Relaxed structures from a DFT study of Si on Hf's site next to Ti on Hf's site in HfO2 (P21/c)

They can include metastable forms, forms that only their symmetry keeps from distorting, and reference structures, such as a clean host or a free molecule. Many lattices were held, and may come from another functional. Learned potentials proposed many of the starting structures, and made any amorphous part.

A supercell with the defect (30 Hf, 64 O, 1 Si and 1 Ti atoms), relaxed in r2SCAN:
96
Lattice="1.7293 0 -10.4475 9.3624 0 5.2101 -5.1136 -10.3633 0.0068" pbc="T T T"
Hf 0.397 -2.367 -9.272
Hf -2.478 -10.157 -8.916
O -0.799 -6.104 -8.619
O 4.336 -0.904 -8.619
O 1.015 -9.033 -7.968
O 1.068 -3.897 -7.963
O 1.536 -6.52 -7.725
O 1.536 -1.417 -7.497
O -1.723 -9.454 -7.067
O 3.359 -4.255 -7.026
Hf 5.119 -5.421 -6.776
Hf 5.073 -0.224 -6.762
Hf -0.001 -5.37 -6.742
Hf 2.175 -7.988 -6.326
Ti 2.348 -2.904 -6.34
Hf 7.34 -2.797 -6.315
O 3.87 -1.761 -6.055
O -1.231 -6.891 -5.988
O 3.884 -6.869 -6.023
O 5.742 -3.933 -5.354
O 0.733 -3.781 -5.384
O 0.614 -9.097 -5.343
O 5.728 -9.113 -5.326
O 6.236 -6.461 -5.157
O 1.071 -6.392 -5.112
O 6.204 -1.258 -5.112
O 1.206 -0.721 -4.679
O -2.241 -8.836 -4.476
O 2.96 -3.437 -4.494
O 2.919 -8.625 -4.416
O 8.044 -3.47 -4.41
Hf -0.464 -7.557 -4.15
Hf 4.648 -7.551 -4.16
Hf 4.705 -2.427 -4.169
Hf -0.378 -2.275 -4.048
Si -2.834 -10.199 -3.731
Hf 1.771 -10.14 -3.691
Hf 6.874 -4.98 -3.713
Hf 1.765 -4.927 -3.725
O 3.551 -0.855 -3.484
O -1.674 -6.107 -3.419
O 3.476 -6.034 -3.426
O 8.608 -0.855 -3.359
O 5.33 -9.051 -2.777
O 0.189 -3.908 -2.757
O 0.156 -9.044 -2.743
O 5.338 -3.846 -2.741
O 0.669 -6.53 -2.533
O 5.774 -6.516 -2.533
O 5.791 -1.335 -2.477
O 0.532 -1.451 -2.325
O -2.733 -9.626 -2.117
O 2.542 -4.229 -1.871
O 2.48 -9.479 -1.815
O 7.649 -4.289 -1.818
Hf -0.904 -5.426 -1.543
Hf 4.216 -5.376 -1.53
Hf 4.253 -0.236 -1.514
Hf 9.375 -0.124 -1.456
Hf 1.326 -7.97 -1.094
Hf 6.396 -7.978 -1.132
Hf 1.304 -2.832 -1.051
Hf 6.525 -2.779 -1.052
O -2.086 -6.968 -0.865
O 2.948 -6.773 -0.787
O 3.024 -1.676 -0.793
O 8.27 -1.654 -0.72
O 4.699 -8.82 -0.332
O -0.272 -9.118 -0.147
O -0.248 -3.949 -0.117
O 4.921 -3.873 -0.136
O 0.193 -6.452 0.103
O 5.366 -6.375 0.087
O 5.373 -1.245 0.109
O 0.224 -1.286 0.242
O -3.003 -8.771 0.656
O 2.029 -8.619 0.795
O 2.097 -3.499 0.811
O 7.259 -3.434 0.818
Hf -1.363 -7.584 1.05
Hf 3.801 -7.571 1.081
Hf 3.798 -2.375 1.083
Hf 0.886 -10.13 1.532
Hf 0.87 -4.988 1.498
Hf 6.023 -4.934 1.494
O 2.588 -6.051 1.842
O 7.681 -0.872 1.835
O 4.446 -3.848 2.482
O 4.245 -8.93 2.567
O 4.953 -6.481 2.693
O 4.919 -1.338 2.726
O 1.576 -9.5 3.435
O 6.766 -4.306 3.406
Hf 8.465 -0.198 3.697
Hf 5.515 -8.044 4.03
O 7.27 -1.692 4.484

A supercell with the defect (30 Hf, 64 O, 1 Si and 1 Ti atoms), relaxed in HSE06:
96
Lattice="1.7293 0 -10.4475 9.3624 0 5.2101 -5.1136 -10.3633 0.0068" pbc="T T T"
Hf 0.392 -2.366 -9.268
Hf -2.47 -10.153 -8.92
O -0.808 -6.116 -8.606
O 4.33 -0.914 -8.607
O 1.022 -9.035 -7.979
O 1.075 -3.906 -7.978
O 1.526 -6.52 -7.719
O 1.523 -1.428 -7.477
O -1.715 -9.443 -7.082
O 3.365 -4.239 -7.043
Hf 5.114 -5.421 -6.778
Hf 5.067 -0.226 -6.763
Hf -0.003 -5.369 -6.747
Hf 2.178 -7.988 -6.328
Ti 2.356 -2.91 -6.342
Hf 7.346 -2.797 -6.316
O -1.241 -6.881 -5.976
O 3.874 -6.854 -6.007
O 3.861 -1.754 -6.045
O 8.988 -1.676 -5.945
O 0.624 -9.093 -5.352
O 5.754 -3.929 -5.363
O 0.753 -3.774 -5.397
O 5.737 -9.111 -5.332
O 6.222 -6.46 -5.152
O 1.059 -6.388 -5.107
O 6.193 -1.257 -5.106
O 1.197 -0.716 -4.654
O -2.233 -8.849 -4.489
O 2.975 -3.456 -4.516
O 2.928 -8.64 -4.433
O 8.055 -3.485 -4.428
Hf -0.466 -7.554 -4.153
Hf 4.642 -7.55 -4.16
Hf 4.702 -2.428 -4.174
Hf -0.386 -2.27 -4.04
Si -2.831 -10.199 -3.73
Hf 1.773 -10.138 -3.691
Hf 6.878 -4.978 -3.714
Hf 1.772 -4.924 -3.729
O 3.543 -0.866 -3.473
O -1.682 -6.118 -3.408
O 3.466 -6.051 -3.409
O 8.598 -0.869 -3.34
O 5.341 -9.055 -2.784
O 0.164 -9.048 -2.753
O 0.202 -3.91 -2.77
O 5.348 -3.85 -2.752
O 0.657 -6.532 -2.527
O 5.764 -6.516 -2.527
O 5.782 -1.335 -2.468
O 0.508 -1.459 -2.306
O -2.728 -9.619 -2.125
O 2.552 -4.216 -1.888
O 2.487 -9.465 -1.831
O 7.66 -4.273 -1.834
Hf -0.908 -5.428 -1.547
Hf 4.21 -5.378 -1.53
Hf 4.251 -0.238 -1.514
Hf 9.371 -0.124 -1.458
Hf 1.33 -7.97 -1.095
Hf 6.399 -7.979 -1.134
Hf 1.31 -2.835 -1.052
Hf 6.53 -2.78 -1.051
O -2.097 -6.953 -0.851
O 2.939 -6.761 -0.774
O 3.018 -1.666 -0.78
O 8.262 -1.636 -0.698
O 4.705 -8.815 -0.343
O -0.264 -9.115 -0.158
O -0.232 -3.953 -0.129
O 4.934 -3.871 -0.145
O 0.182 -6.456 0.108
O 5.353 -6.374 0.094
O 5.362 -1.244 0.115
O 0.214 -1.288 0.259
O -2.998 -8.779 0.641
O 2.037 -8.634 0.778
O 2.108 -3.514 0.795
O 7.268 -3.445 0.802
Hf -1.37 -7.583 1.046
Hf 3.797 -7.573 1.078
Hf 3.794 -2.375 1.083
Hf 0.887 -10.129 1.531
Hf 0.873 -4.99 1.494
Hf 6.026 -4.934 1.492
O 2.578 -6.064 1.858
O 7.668 -0.883 1.853
O 4.456 -3.849 2.473
O 4.249 -8.923 2.568
O 4.943 -6.476 2.699
O 4.908 -1.337 2.733
O 1.58 -9.486 3.418
O 6.778 -4.289 3.388
Hf 8.456 -0.195 3.7
Hf 5.512 -8.042 4.028

A supercell with the defect (30 Hf, 64 O, 1 Si and 1 Ti atoms), relaxed in PBEsol:
96
Lattice="1.7293 0 -10.4475 9.3624 0 5.2101 -5.1136 -10.3633 0.0068" pbc="T T T"
Hf 0.403 -2.36 -9.272
Hf -2.479 -10.151 -8.917
O -0.797 -6.096 -8.618
O 4.337 -0.898 -8.621
O 1.019 -9.032 -7.961
O 1.075 -3.891 -7.953
O 1.536 -6.521 -7.726
O 1.537 -1.418 -7.511
O -1.726 -9.46 -7.061
O 3.364 -4.259 -7.027
Hf 5.122 -5.424 -6.774
Hf 5.072 -0.23 -6.759
Hf -0.001 -5.376 -6.74
Hf 2.174 -7.995 -6.325
Ti 2.343 -2.914 -6.345
Hf 7.338 -2.8 -6.314
O 3.865 -1.764 -6.059
O -1.233 -6.894 -5.987
O 3.883 -6.869 -6.024
O 5.742 -3.931 -5.351
O 0.732 -3.789 -5.383
O 0.614 -9.1 -5.338
O 5.731 -9.109 -5.331
O 6.236 -6.456 -5.157
O 1.07 -6.396 -5.111
O 6.2 -1.257 -5.115
O 1.185 -0.728 -4.7
O -2.252 -8.827 -4.466
O 2.957 -3.439 -4.501
O 2.922 -8.624 -4.417
O 8.048 -3.465 -4.408
Hf 4.651 -7.544 -4.16
Hf 4.699 -2.419 -4.169
Hf -0.467 -7.556 -4.146
Hf -0.377 -2.272 -4.054
Si -2.869 -10.193 -3.713
Hf 1.768 -10.135 -3.692
Hf 6.872 -4.971 -3.712
Hf 1.761 -4.924 -3.726
O 3.533 -0.859 -3.477
O -1.674 -6.103 -3.416
O 3.475 -6.032 -3.426
O 8.607 -0.851 -3.362
O 5.331 -9.047 -2.779
O 0.189 -3.9 -2.751
O 0.158 -9.043 -2.738
O 5.337 -3.842 -2.737
O 0.667 -6.53 -2.533
O 5.773 -6.515 -2.534
O 5.785 -1.335 -2.483
O 0.556 -1.439 -2.339
O -2.718 -9.619 -2.088
O 2.543 -4.232 -1.872
O 2.481 -9.483 -1.814
O 7.648 -4.293 -1.817
Hf -0.9 -5.428 -1.54
Hf 4.218 -5.381 -1.529
Hf 4.257 -0.239 -1.512
Hf 9.378 -0.131 -1.458
Hf 1.325 -7.976 -1.093
Hf 6.393 -7.983 -1.131
Hf 1.306 -2.835 -1.055
Hf 6.519 -2.785 -1.056
O -2.085 -6.964 -0.858
O 2.949 -6.777 -0.788
O 3.027 -1.682 -0.792
O 8.265 -1.66 -0.727
O 4.696 -8.821 -0.336
O -0.269 -9.117 -0.139
O -0.246 -3.947 -0.112
O 4.92 -3.875 -0.134
O 0.197 -6.45 0.103
O 5.365 -6.375 0.087
O 5.376 -1.244 0.108
O 0.226 -1.279 0.229
O -3.004 -8.758 0.668
O 2.035 -8.619 0.797
O 2.098 -3.494 0.812
O 7.258 -3.433 0.816
Hf -1.357 -7.575 1.056
Hf 3.808 -7.567 1.081
Hf 3.802 -2.37 1.084
Hf 0.887 -10.125 1.534
Hf 0.871 -4.982 1.499
Hf 6.022 -4.928 1.494
O 2.59 -6.05 1.841
O 7.682 -0.875 1.838
O 4.447 -3.846 2.486
O 4.279 -8.948 2.551
O 4.952 -6.485 2.694
O 4.919 -1.338 2.725
O 1.59 -9.497 3.431
O 6.767 -4.307 3.407
Hf 8.476 -0.204 3.697
Hf 5.518 -8.042 4.036
O 7.273 -1.693 4.482

A supercell with the defect (30 Hf, 64 O, 1 Si and 1 Ti atoms), relaxed in RPBE:
96
Lattice="1.7293 0 -10.4475 9.3624 0 5.2101 -5.1136 -10.3633 0.0068" pbc="T T T"
Hf 0.407 -2.366 -9.278
Hf -2.484 -10.159 -8.911
O -0.782 -6.076 -8.643
O 4.352 -0.88 -8.639
O 1.008 -9.03 -7.949
O 1.06 -3.884 -7.943
O 1.549 -6.523 -7.728
O 1.558 -1.411 -7.524
O -1.738 -9.476 -7.037
O 3.344 -4.276 -6.991
Hf 5.125 -5.419 -6.771
Hf 5.075 -0.225 -6.757
Hf 0 -5.373 -6.735
Hf 2.173 -7.991 -6.319
Ti 2.338 -2.9 -6.337
Hf 7.336 -2.795 -6.31
O 3.877 -1.779 -6.077
O -1.219 -6.915 -6.006
O 3.9 -6.891 -6.048
O 0.711 -3.793 -5.374
O 0.601 -9.105 -5.328
O 5.719 -9.111 -5.332
O 5.724 -3.935 -5.34
O 6.256 -6.455 -5.161
O 1.084 -6.398 -5.114
O 6.215 -1.257 -5.118
O 1.209 -0.739 -4.731
O 2.925 -3.399 -4.465
O -2.278 -8.813 -4.434
O 2.903 -8.595 -4.383
O 8.028 -3.438 -4.377
Hf 4.655 -7.547 -4.162
Hf 4.695 -2.42 -4.163
Hf -0.47 -7.564 -4.143
Hf -0.363 -2.278 -4.063
Si -2.884 -10.198 -3.704
Hf 1.769 -10.141 -3.687
Hf 6.87 -4.976 -3.71
Hf 1.758 -4.929 -3.721
O 3.498 -6.001 -3.457
O 3.536 -0.841 -3.493
O -1.66 -6.084 -3.437
O 8.628 -0.827 -3.393
O 5.318 -9.046 -2.774
O 0.144 -9.039 -2.728
O 0.172 -3.893 -2.74
O 5.324 -3.837 -2.726
O 0.683 -6.529 -2.537
O 5.787 -6.518 -2.537
O 5.797 -1.336 -2.49
O 0.602 -1.421 -2.366
O -2.726 -9.639 -2.069
O 2.462 -9.513 -1.782
O 7.628 -4.32 -1.787
O 2.529 -4.249 -1.847
Hf -0.899 -5.424 -1.537
Hf 4.222 -5.375 -1.529
Hf 4.256 -0.235 -1.512
Hf 9.383 -0.131 -1.458
Hf 1.324 -7.973 -1.09
Hf 6.391 -7.983 -1.124
Hf 1.303 -2.826 -1.055
Hf 6.519 -2.78 -1.053
O -2.062 -6.994 -0.885
O 2.961 -6.791 -0.81
O 3.04 -1.698 -0.809
O 8.283 -1.688 -0.758
O 4.685 -8.829 -0.326
O -0.281 -9.122 -0.127
O -0.264 -3.945 -0.103
O 4.906 -3.877 -0.125
O 0.21 -6.445 0.1
O 5.382 -6.375 0.084
O 5.392 -1.244 0.104
O 0.242 -1.278 0.213
O -3.016 -8.745 0.69
O 2.017 -8.592 0.828
O 2.081 -3.474 0.837
O 7.247 -3.415 0.843
Hf -1.354 -7.581 1.059
Hf 3.809 -7.569 1.083
Hf 3.802 -2.373 1.085
Hf 0.889 -10.13 1.538
Hf 0.869 -4.983 1.506
Hf 6.022 -4.93 1.497
O 2.606 -6.026 1.82
O 7.706 -0.855 1.807
O 4.292 -8.965 2.534
O 4.434 -3.844 2.496
O 4.963 -6.492 2.69
O 4.936 -1.339 2.721
O 6.744 -4.337 3.441
O 1.581 -9.521 3.462
Hf 8.488 -0.204 3.686
Hf 5.526 -8.043 4.035
O 7.298 -1.722 4.447
